Relaxed structures from a DFT study of Ti in place of Zr at the 180° domain wall on (010) in polar orthorhombic (Pca21) ZrO2

They can include metastable forms and reference structures, such as a clean host or a free molecule. Learned potentials proposed many of the starting structures, and made any amorphous part.

The defect with the wall at one place (O176TiZr87), relaxed in r2SCAN+rVV10:
264
Lattice="5.0826 5.2714 0 -5.0826 5.2714 0 0.0003 -0.0006 55.8337" pbc="T T T"
O -1.29 1.578 0.067
O -3.829 6.357 0.061
O 1.254 6.357 0.061
O -1.29 6.849 0.067
Zr 0.023 2.659 1.258
Zr -2.53 5.261 1.258
Zr 2.553 5.261 1.258
Zr 0.023 7.93 1.258
O 1.278 1.632 2.531
O -1.268 3.667 2.534
O -3.807 4.234 2.536
O 1.275 4.234 2.535
O -1.265 6.269 2.536
O 3.818 6.269 2.536
O 1.278 6.904 2.531
O -1.268 8.938 2.534
Zr -2.545 2.641 3.814
Zr 2.538 2.641 3.814
Zr -0.015 5.241 3.813
Zr -0.015 10.513 3.813
O -1.245 1.544 5.008
O -3.784 6.324 5.002
O 1.298 6.324 5.002
O -1.245 6.816 5.008
O -1.166 4.141 5.149
O 3.917 4.141 5.149
O 1.377 3.726 5.154
O 1.377 8.997 5.154
Zr 0.086 2.502 6.295
Zr -2.461 5.357 6.294
Zr 2.621 5.357 6.294
Zr 0.086 7.774 6.295
O -0.724 5.991 7.327
O 4.359 5.991 7.328
O -3.267 7.13 7.329
O 1.816 7.13 7.329
O -0.775 3.37 7.916
O -3.315 4.479 7.916
O 1.767 4.479 7.916
O -0.775 8.641 7.916
Zr -2.518 2.75 8.979
Zr 2.564 2.75 8.979
Zr 0.022 5.096 8.977
Zr 0.022 10.368 8.977
O -1.229 1.405 9.99
O -3.77 6.438 9.989
O 1.313 6.438 9.989
O -1.229 6.676 9.99
O 1.311 3.809 10.341
O -1.23 4.033 10.341
O 3.853 4.033 10.341
O 1.311 9.081 10.341
Zr 0.035 2.446 11.353
Zr -2.507 5.393 11.354
Zr 2.576 5.393 11.354
Zr 0.035 7.717 11.353
O -0.681 5.939 12.355
O 4.402 5.939 12.355
O -3.223 7.167 12.355
O 1.86 7.167 12.355
O -0.688 3.305 13.049
O -3.228 4.528 13.049
O 1.854 4.528 13.049
O -0.688 8.576 13.049
Zr -2.514 2.757 14.056
Zr 2.568 2.757 14.056
Zr 0.026 5.074 14.054
Zr 0.026 10.345 14.054
O -1.235 1.378 15.048
O -3.777 6.449 15.048
O 1.306 6.449 15.047
O -1.236 6.65 15.047
O 1.305 3.813 15.424
O -1.236 4.013 15.425
O 3.847 4.014 15.425
O 1.305 9.084 15.425
Zr 0.027 2.434 16.418
Zr -2.515 5.389 16.419
Zr 2.567 5.389 16.419
Zr 0.027 7.706 16.418
O -0.686 5.933 17.421
O 4.395 5.935 17.424
O -3.228 7.159 17.422
O 1.854 7.159 17.423
O -0.682 3.296 18.118
O -3.222 4.523 18.117
O 1.859 4.523 18.116
O -0.682 8.567 18.117
Zr -2.505 2.745 19.12
Zr 2.576 2.746 19.12
Zr 0.033 5.069 19.118
Zr 0.033 10.342 19.12
O -1.229 1.385 20.137
O -3.773 6.431 20.127
O 1.313 6.431 20.13
O -1.231 6.651 20.128
O 1.31 3.789 20.479
O -1.228 4.023 20.487
O 3.852 4.027 20.484
O 1.312 9.059 20.481
Zr 0.023 2.45 21.499
Zr -2.519 5.37 21.493
Zr 2.56 5.372 21.494
Zr 0.026 7.71 21.494
O -0.772 5.974 22.548
O -3.309 7.093 22.541
O 4.298 5.991 22.567
O 1.769 7.093 22.565
O -3.265 4.454 23.142
O 1.807 4.465 23.132
O -0.72 8.594 23.136
O -0.716 3.312 23.168
Zr -2.459 2.699 24.2
Zr 2.611 2.711 24.173
Zr 0.088 5.13 24.183
Zr 0.096 10.385 24.156
O -3.712 6.35 25.252
O 1.37 6.343 25.316
O -1.184 6.763 25.32
O -1.203 1.491 25.419
O 3.844 4.179 25.418
O 1.311 3.69 25.481
O -1.245 4.187 25.459
O 1.318 8.956 25.514
Zr -0.029 7.844 26.644
Zr -0.019 2.631 26.663
Zr -2.594 5.277 26.657
Zr 2.577 5.25 26.684
O 1.355 1.613 27.796
O -1.406 8.833 27.794
O -1.375 3.582 27.898
O 1.206 4.261 27.93
O -1.235 6.263 27.921
O 1.332 6.872 27.906
O -3.962 4.33 27.983
O 3.901 6.195 28.089
Zr 2.516 2.608 29.147
Ti -5.038 5.248 29.203
Zr 0.013 5.293 29.206
Zr 2.552 7.851 29.262
O 3.88 4.269 30.287
O 1.295 3.701 30.416
O -1.281 4.222 30.389
O -4.003 6.319 30.368
O 1.292 8.971 30.43
O 1.131 6.388 30.529
O -1.444 6.834 30.553
O -1.458 1.583 30.692
Zr -0.101 2.813 31.692
Zr -2.653 5.202 31.651
Zr 2.508 5.195 31.654
Zr -0.086 8.042 31.658
O -1.799 3.48 32.743
O 3.28 3.451 32.673
O -4.372 4.574 32.693
O 0.746 4.58 32.704
O 0.81 1.894 33.24
O -1.762 6.095 33.27
O 3.301 6.078 33.319
O 0.773 7.205 33.291
Zr -0.026 0.187 34.349
Zr -0.026 5.461 34.337
Zr -2.555 7.808 34.334
Zr 2.516 7.806 34.359
O 1.229 3.873 35.351
O -1.31 4.125 35.372
O 3.771 4.114 35.353
O 1.227 9.153 35.361
O -1.308 1.476 35.721
O -3.85 6.527 35.692
O 1.226 6.52 35.712
O -1.315 6.752 35.705
Zr -0.032 2.841 36.723
Zr -2.579 5.165 36.722
Zr 2.506 5.159 36.72
Zr -0.036 8.105 36.723
O -1.86 3.387 37.727
O 3.222 3.384 37.722
O -4.404 4.614 37.72
O 0.685 4.612 37.724
O 0.692 1.971 38.414
O -1.849 6.023 38.416
O 3.227 6.019 38.418
O 0.687 7.246 38.419
Zr -0.026 0.202 39.423
Zr -0.024 5.474 39.424
Zr -2.565 7.79 39.423
Zr 2.517 7.79 39.422
O 1.237 3.895 40.413
O -1.303 4.095 40.414
O 3.779 4.094 40.413
O 1.237 9.168 40.412
O -1.303 1.457 40.793
O -3.844 6.532 40.792
O 1.238 6.532 40.794
O -1.303 6.729 40.793
Zr -0.025 2.836 41.786
Zr 2.516 5.15 41.785
Zr -2.567 5.15 41.784
Zr -0.025 8.108 41.785
O -1.863 3.373 42.782
O 3.22 3.373 42.782
O -4.404 4.61 42.782
O 0.68 4.61 42.782
O 0.68 1.973 43.489
O -1.861 6.008 43.489
O 3.222 6.008 43.489
O 0.679 7.245 43.49
Zr -0.024 0.197 44.489
Zr -0.024 5.469 44.489
Zr -2.564 7.782 44.488
Zr 2.518 7.782 44.488
O 1.24 3.89 45.478
O -1.301 4.086 45.478
O 3.782 4.086 45.478
O 1.24 9.161 45.478
O -1.301 1.451 45.858
O -3.842 6.524 45.858
O 1.241 6.524 45.858
O -1.301 6.722 45.859
Zr -2.563 5.144 46.849
Zr 2.52 5.144 46.849
Zr -0.021 2.828 46.851
Zr -0.021 8.1 46.851
O -1.851 3.372 47.853
O 3.232 3.372 47.853
O -4.391 4.597 47.853
O 0.692 4.597 47.854
O 0.685 1.962 48.549
O -1.855 6.005 48.549
O 3.227 6.005 48.549
O 0.685 7.234 48.549
Zr -0.029 0.184 49.552
Zr -0.03 5.455 49.552
Zr -2.57 7.779 49.55
Zr 2.513 7.779 49.55
O 1.236 3.868 50.562
O -1.305 4.091 50.561
O 3.777 4.092 50.561
O 1.236 9.14 50.562
O -1.306 1.463 50.914
O -3.847 6.497 50.913
O 1.236 6.497 50.913
O -1.306 6.734 50.914
Zr -0.015 2.805 51.928
Zr -2.558 5.15 51.925
Zr 2.525 5.15 51.925
Zr -0.015 8.076 51.928
O -1.762 3.422 52.986
O -4.302 4.532 52.986
O 0.781 4.531 52.987
O -1.762 8.693 52.986
O 0.731 1.909 53.576
O -1.809 6.042 53.574
O 3.274 6.042 53.574
O 0.731 7.181 53.576
Zr -0.078 0.127 54.61
Zr -0.078 5.398 54.61
Zr -2.614 7.815 54.61
Zr 2.469 7.815 54.61
O -1.371 4.175 55.748
O 3.712 4.175 55.748
O 1.172 3.76 55.754
O 1.172 9.031 55.754

The defect with the wall at one place (O176TiZr87), relaxed in r2SCAN+rVV10:
264
Lattice="5.0826 5.2714 0 -5.0826 5.2714 0 0.0003 -0.0006 55.8337" pbc="T T T"
O -1.337 1.574 0.074
O -3.877 6.353 0.071
O 1.206 6.353 0.071
O -1.337 6.845 0.074
Zr -0.023 2.658 1.263
Zr -2.572 5.26 1.262
Zr 2.511 5.26 1.262
Zr -0.023 7.93 1.263
O 1.23 1.635 2.542
O -1.307 3.67 2.543
O -3.847 4.236 2.543
O 1.235 4.236 2.543
O -1.313 6.272 2.546
O 3.769 6.271 2.546
O 1.23 6.906 2.542
O -1.307 8.942 2.543
Zr 2.497 2.645 3.818
Zr -0.052 5.25 3.817
Zr 5.031 5.25 3.817
Zr 2.497 7.916 3.818
O -1.282 1.555 5.016
O -3.822 6.332 5.012
O 1.261 6.332 5.012
O -1.282 6.826 5.016
O 1.346 3.734 5.163
O -1.196 4.151 5.159
O 3.886 4.151 5.159
O 1.346 9.006 5.163
Zr 0.052 2.513 6.3
Zr -2.493 5.369 6.3
Zr 2.59 5.369 6.3
Zr 0.052 7.784 6.3
O 1.785 1.871 7.338
O -0.755 6.004 7.337
O 4.327 6.004 7.337
O 1.785 7.143 7.338
O -0.799 3.382 7.927
O -3.34 4.493 7.926
O 1.742 4.493 7.926
O -0.8 8.653 7.927
Zr -2.544 2.763 8.984
Zr 2.539 2.763 8.984
Zr -0.003 5.11 8.982
Zr -0.003 10.382 8.982
O -1.254 1.419 9.999
O -3.795 6.452 9.999
O 1.288 6.452 9.999
O -1.254 6.69 9.999
O 1.289 3.824 10.351
O -1.252 4.047 10.35
O 3.83 4.047 10.35
O 1.289 9.095 10.351
Zr 0.013 2.46 11.359
Zr -2.529 5.408 11.36
Zr 2.554 5.408 11.36
Zr 0.013 7.732 11.359
O 1.84 1.912 12.364
O -0.7 5.954 12.364
O 4.382 5.954 12.364
O 1.84 7.183 12.364
O -0.704 3.32 13.059
O -3.244 4.545 13.059
O 1.838 4.545 13.059
O -0.704 8.591 13.059
Zr -2.53 2.773 14.062
Zr 2.552 2.773 14.062
Zr 0.01 5.09 14.061
Zr 0.011 10.361 14.061
O -1.251 1.394 15.055
O -3.792 6.467 15.056
O 1.291 6.467 15.055
O -1.251 6.665 15.055
O 1.292 3.832 15.435
O -1.249 4.028 15.435
O 3.834 4.029 15.435
O 1.292 9.103 15.435
Zr 0.015 2.45 16.424
Zr -2.526 5.408 16.424
Zr 2.556 5.408 16.424
Zr 0.015 7.721 16.423
O -0.687 5.945 17.424
O 4.395 5.946 17.426
O -3.229 7.182 17.426
O 1.853 7.182 17.425
O -0.684 3.309 18.132
O -3.224 4.545 18.132
O 1.858 4.546 18.132
O -0.685 8.581 18.131
Zr -2.519 2.768 19.128
Zr 2.564 2.769 19.128
Zr 0.021 5.083 19.127
Zr 0.022 10.354 19.127
O -1.24 1.388 20.126
O -3.784 6.461 20.123
O 1.301 6.462 20.121
O -1.241 6.66 20.119
O 1.301 3.825 20.5
O -1.238 4.022 20.502
O 3.844 4.026 20.503
O 1.302 9.095 20.499
Zr 0.025 2.447 21.489
Zr -2.517 5.4 21.49
Zr 2.562 5.403 21.491
Zr 0.024 7.717 21.492
O -0.686 5.942 22.49
O 4.379 5.957 22.517
O -3.231 7.167 22.496
O 1.85 7.17 22.503
O -0.675 3.302 23.199
O -3.221 4.526 23.187
O 1.86 4.532 23.187
O -0.685 8.581 23.19
Zr -2.489 2.751 24.198
Zr 2.572 2.761 24.189
Zr 0.038 5.087 24.191
Zr 0.042 10.349 24.189
O -3.769 6.44 25.185
O 1.329 6.434 25.201
O -1.222 6.673 25.188
O -1.213 1.405 25.281
O 1.318 9.065 25.541
O 1.311 3.807 25.552
O 3.861 4.049 25.563
O -1.225 4.052 25.554
Zr -2.527 5.393 26.548
Zr 0.042 2.478 26.604
Zr 2.574 5.386 26.58
Zr 0.028 7.729 26.559
O -0.796 6.008 27.61
O 1.778 7.112 27.608
O -3.26 7.159 27.552
O 4.353 5.967 27.785
O -0.786 3.344 28.215
O -3.369 4.512 28.186
O 1.74 4.5 28.177
O -0.716 8.617 28.21
Zr 2.578 2.779 29.209
Zr 0.026 5.146 29.238
Ti 0.117 10.287 29.151
Zr -2.519 2.728 29.265
O -3.954 6.293 30.24
O 3.835 4.325 30.401
O 1.217 6.377 30.364
O -1.354 6.846 30.416
O 1.262 3.694 30.525
O -1.319 4.263 30.511
O 1.231 8.976 30.496
O -1.432 1.654 30.6
Zr -0.12 2.693 31.737
Zr -2.706 5.34 31.653
Zr 2.507 5.327 31.685
Zr -0.092 7.919 31.699
O 1.201 1.625 32.917
O -3.947 4.299 32.943
O -1.423 8.944 32.878
O -1.382 3.682 32.998
O 1.163 4.317 32.965
O -1.374 6.332 32.977
O 1.181 6.917 32.976
O 3.708 6.328 33.079
Zr 2.476 2.643 34.229
Zr -0.081 5.323 34.232
Zr 5.035 5.315 34.266
Zr 2.484 7.885 34.276
O 1.184 3.732 35.442
O 3.716 4.205 35.406
O 1.182 9.008 35.444
O -1.358 4.219 35.458
O -3.974 6.419 35.563
O 1.096 6.408 35.586
O -1.449 6.827 35.586
O -1.45 1.542 35.651
Zr -0.143 2.788 36.736
Zr -2.686 5.191 36.73
Zr 2.4 5.184 36.72
Zr -0.148 8.036 36.725
O -1.88 3.422 37.779
O 3.202 3.412 37.756
O 0.664 4.559 37.766
O 0.65 9.832 37.752
O 0.711 1.902 38.353
O -1.83 6.065 38.352
O 3.235 6.051 38.369
O 0.703 7.182 38.359
Zr -0.087 0.172 39.41
Zr -0.083 5.445 39.415
Zr -2.623 7.79 39.411
Zr 2.458 7.785 39.416
O 1.171 3.862 40.426
O -1.369 4.099 40.431
O 3.712 4.095 40.426
O 1.17 9.135 40.424
O 1.171 1.233 40.776
O -1.37 1.455 40.783
O 1.169 6.504 40.783
O -1.372 6.728 40.778
Zr -0.091 2.817 41.789
Zr -2.635 5.142 41.787
Zr 2.45 5.14 41.789
Zr -0.092 8.088 41.788
O -1.917 3.365 42.794
O 3.167 3.364 42.793
O 0.627 4.59 42.794
O 0.625 9.862 42.792
O 0.632 1.953 43.487
O -1.909 6 43.486
O 3.172 5.999 43.488
O 0.63 7.226 43.488
Zr -0.081 0.182 44.49
Zr -0.081 5.454 44.49
Zr -2.622 7.77 44.489
Zr 2.461 7.77 44.489
O 1.184 3.875 45.486
O -1.357 4.075 45.486
O 3.726 4.075 45.486
O 1.184 9.146 45.486
O 1.183 1.238 45.862
O -1.359 1.44 45.862
O 1.183 6.509 45.863
O -1.359 6.712 45.862
Zr -0.077 2.815 46.854
Zr -2.619 5.133 46.853
Zr 2.464 5.133 46.853
Zr -0.077 8.086 46.854
O -1.903 3.362 47.862
O 3.18 3.362 47.862
O 0.639 4.584 47.862
O 0.639 9.855 47.862
O 0.633 1.951 48.555
O -1.907 5.994 48.555
O 3.175 5.994 48.555
O 0.633 7.222 48.555
Zr -0.082 0.174 49.556
Zr -0.082 5.445 49.556
Zr -2.622 7.769 49.555
Zr 2.46 7.769 49.555
O 1.186 3.859 50.57
O -1.355 4.082 50.57
O 3.727 4.082 50.57
O 1.186 9.13 50.57
O -1.358 1.454 50.921
O -3.899 6.486 50.921
O 1.184 6.486 50.921
O -1.358 6.726 50.921
Zr -0.066 2.795 51.932
Zr -2.608 5.142 51.931
Zr 2.475 5.142 51.931
Zr -0.066 8.067 51.932
O -1.809 3.415 52.995
O 3.273 3.415 52.995
O -4.35 4.522 52.995
O 0.733 4.522 52.995
O 0.683 1.902 53.583
O -1.857 6.034 53.582
O 3.226 6.034 53.582
O 0.683 7.174 53.583
Zr 2.421 2.537 54.615
Zr -0.124 5.393 54.615
Zr 4.959 5.393 54.615
Zr 2.421 7.808 54.615
O 1.129 3.756 55.762
O -1.413 4.17 55.758
O 3.67 4.17 55.758
O 1.129 9.027 55.762

The defect with the wall at one place (O176TiZr87), relaxed in r2SCAN+rVV10:
264
Lattice="5.0826 5.2714 0 -5.0826 5.2714 0 0.0003 -0.0006 55.8337" pbc="T T T"
O -1.337 1.565 0.072
O -3.878 6.343 0.071
O 1.205 6.343 0.071
O -1.337 6.837 0.072
Zr -0.028 2.653 1.262
Zr -2.57 5.254 1.262
Zr 2.512 5.254 1.262
Zr -0.028 7.924 1.262
O 1.227 1.634 2.543
O -1.308 3.669 2.544
O -3.849 4.236 2.544
O 1.233 4.236 2.544
O -1.314 6.27 2.544
O 3.768 6.27 2.544
O 1.227 6.905 2.543
O -1.308 8.94 2.544
Zr 2.49 2.65 3.818
Zr -0.053 5.253 3.818
Zr 5.03 5.253 3.818
Zr 2.49 7.921 3.818
O -1.286 1.561 5.014
O -3.827 6.339 5.014
O 1.255 6.339 5.014
O -1.286 6.833 5.014
O 1.34 3.742 5.162
O -1.202 4.159 5.162
O 3.881 4.159 5.162
O 1.34 9.013 5.162
Zr 0.044 2.522 6.3
Zr -2.498 5.378 6.3
Zr 2.585 5.378 6.3
Zr 0.044 7.793 6.301
O 1.778 1.883 7.338
O -0.763 6.016 7.338
O 4.32 6.016 7.338
O 1.778 7.154 7.338
O -0.808 3.394 7.927
O -3.349 4.504 7.927
O 1.734 4.504 7.927
O -0.808 8.665 7.927
Zr -2.552 2.776 8.985
Zr 2.53 2.776 8.985
Zr -0.011 5.122 8.985
Zr -0.011 10.394 8.985
O -1.262 1.432 10.001
O -3.804 6.465 10
O 1.279 6.465 10
O -1.263 6.704 10.001
O 1.28 3.837 10.352
O -1.261 4.061 10.352
O 3.821 4.061 10.352
O 1.28 9.108 10.352
Zr 0.004 2.475 11.362
Zr -2.537 5.422 11.362
Zr 2.545 5.422 11.362
Zr 0.004 7.746 11.361
O 1.83 1.927 12.366
O -0.711 5.97 12.366
O 4.372 5.97 12.366
O 1.831 7.198 12.366
O -0.714 3.336 13.062
O -3.255 4.561 13.062
O 1.827 4.561 13.062
O -0.714 8.607 13.062
Zr -2.542 2.79 14.064
Zr 2.541 2.79 14.064
Zr -0.001 5.106 14.064
Zr 0 10.378 14.064
O -1.262 1.412 15.058
O -3.804 6.485 15.058
O 1.279 6.485 15.058
O -1.262 6.683 15.058
O 1.281 3.85 15.438
O -1.261 4.046 15.438
O 3.822 4.047 15.438
O 1.28 9.121 15.438
Zr 0.003 2.469 16.427
Zr -2.538 5.427 16.427
Zr 2.544 5.427 16.427
Zr 0.003 7.74 16.427
O 1.841 1.93 17.428
O -0.699 5.965 17.427
O 4.382 5.966 17.428
O 1.841 7.202 17.427
O -0.697 3.329 18.136
O -3.238 4.566 18.135
O 1.844 4.567 18.136
O -0.698 8.601 18.135
Zr -2.534 2.79 19.131
Zr 2.548 2.791 19.131
Zr 0.007 5.105 19.131
Zr 0.007 10.375 19.131
O -1.255 1.409 20.127
O -3.799 6.485 20.125
O 1.285 6.486 20.124
O -1.257 6.682 20.122
O 1.286 3.849 20.505
O -1.254 4.044 20.506
O 3.828 4.047 20.508
O 1.287 9.12 20.504
Zr 0.009 2.469 21.493
Zr -2.533 5.425 21.492
Zr 2.547 5.428 21.495
Zr 0.009 7.74 21.495
O 1.842 1.924 22.497
O -0.697 5.964 22.489
O 4.374 5.975 22.512
O 1.843 7.2 22.499
O -0.69 3.325 23.204
O -3.235 4.556 23.195
O 1.847 4.562 23.196
O -0.697 8.603 23.199
Zr -2.514 2.785 24.202
Zr 2.553 2.789 24.194
Zr 0.012 5.111 24.196
Zr 0.021 10.374 24.196
O -3.787 6.474 25.187
O 1.303 6.473 25.189
O -1.244 6.693 25.183
O -1.233 1.419 25.258
O 1.287 3.847 25.563
O -1.25 4.066 25.561
O 3.837 4.062 25.575
O 1.295 9.109 25.556
Zr 0.028 2.488 26.587
Zr -2.54 5.425 26.561
Zr 2.554 5.422 26.569
Zr 0.012 7.751 26.557
O 1.866 1.959 27.522
O -0.738 6 27.57
O 1.836 7.194 27.551
O 4.415 5.95 27.71
O -0.769 3.363 28.22
O -3.356 4.592 28.244
O 1.777 4.561 28.215
O -0.678 8.641 28.249
Zr 2.56 2.82 29.221
Zr -0.016 5.121 29.249
Ti 0.044 10.337 29.188
Zr -2.566 2.791 29.26
O -3.916 6.408 30.173
O 1.232 6.468 30.244
O -1.341 1.498 30.302
O -1.321 6.736 30.258
O 3.862 4.172 30.498
O 1.29 3.813 30.586
O -1.278 4.112 30.587
O 1.259 9.099 30.583
Zr -0.049 2.493 31.588
Zr -2.622 5.422 31.578
Zr 2.534 5.423 31.588
Zr -0.038 7.779 31.601
O 1.689 1.864 32.631
O -0.873 6.055 32.665
O 4.225 6.063 32.691
O 1.672 7.134 32.67
O -0.803 3.397 33.233
O -3.356 4.513 33.227
O 1.739 4.522 33.23
O -0.834 8.691 33.201
Zr -2.519 2.746 34.27
Zr 2.547 2.748 34.262
Zr 0.015 5.176 34.255
Zr 0.015 10.44 34.282
O -1.234 1.532 35.431
O -3.77 6.386 35.408
O 1.307 6.383 35.423
O -1.233 6.813 35.411
O 1.234 3.709 35.559
O -1.308 4.211 35.556
O 3.771 4.2 35.556
O 1.232 8.98 35.557
Zr -0.071 2.63 36.755
Zr -2.611 5.294 36.751
Zr 2.469 5.294 36.752
Zr -0.073 7.891 36.75
O 1.212 1.608 38.03
O -1.329 3.644 38.032
O -3.867 4.278 38.03
O 1.213 4.276 38.032
O -1.329 6.31 38.031
O 3.749 6.31 38.04
O 1.209 6.879 38.037
O -1.326 8.913 38.032
Zr 2.499 2.623 39.306
Zr -0.042 5.295 39.309
Zr 5.04 5.292 39.306
Zr 2.5 7.893 39.308
O 1.196 3.712 40.504
O -1.345 4.204 40.505
O 3.738 4.203 40.504
O 1.196 8.983 40.504
O -3.971 6.385 40.649
O -1.429 6.802 40.648
O -1.43 1.531 40.654
O 1.112 6.385 40.653
Zr -0.131 2.749 41.79
Zr -2.674 5.166 41.79
Zr 2.41 5.166 41.791
Zr -0.132 8.02 41.79
O -1.863 3.39 42.829
O 3.22 3.389 42.829
O 0.679 4.524 42.829
O 0.678 9.796 42.829
O 0.725 1.875 43.414
O -1.816 6.038 43.414
O 3.266 6.037 43.416
O 0.725 7.148 43.415
Zr -0.072 0.147 44.474
Zr -0.072 5.419 44.474
Zr -2.613 7.766 44.474
Zr 2.47 7.766 44.474
O 1.182 3.836 45.492
O -1.359 4.077 45.493
O 3.723 4.077 45.492
O 1.182 9.107 45.492
O -1.36 1.436 45.84
O -3.902 6.477 45.839
O 1.181 6.477 45.84
O -1.361 6.707 45.839
Zr -0.08 2.792 46.852
Zr -2.622 5.121 46.852
Zr 2.461 5.121 46.852
Zr -0.081 8.063 46.852
O -1.893 3.35 47.865
O 3.19 3.35 47.865
O 0.649 4.562 47.865
O 0.649 9.833 47.865
O 0.648 1.927 48.544
O -1.893 5.985 48.544
O 3.189 5.985 48.544
O 0.648 7.199 48.544
Zr -0.079 0.156 49.552
Zr -0.079 5.427 49.552
Zr -2.62 7.756 49.552
Zr 2.463 7.756 49.552
O 1.187 3.841 50.57
O -1.355 4.07 50.57
O 3.728 4.07 50.57
O 1.187 9.112 50.57
O -1.357 1.442 50.917
O -3.898 6.469 50.917
O 1.185 6.469 50.916
O -1.357 6.713 50.917
Zr -0.065 2.781 51.931
Zr -2.607 5.13 51.93
Zr 2.476 5.13 51.93
Zr -0.065 8.052 51.931
O -1.805 3.403 52.996
O 3.277 3.403 52.996
O -4.346 4.508 52.995
O 0.736 4.508 52.995
O 0.687 1.887 53.58
O -1.854 6.023 53.579
O 3.228 6.023 53.579
O 0.687 7.159 53.58
Zr 2.42 2.527 54.614
Zr -0.122 5.382 54.614
Zr 4.96 5.382 54.614
Zr 2.42 7.798 54.614
O 1.128 3.746 55.76
O -1.413 4.162 55.759
O 3.67 4.162 55.759
O 1.128 9.017 55.76
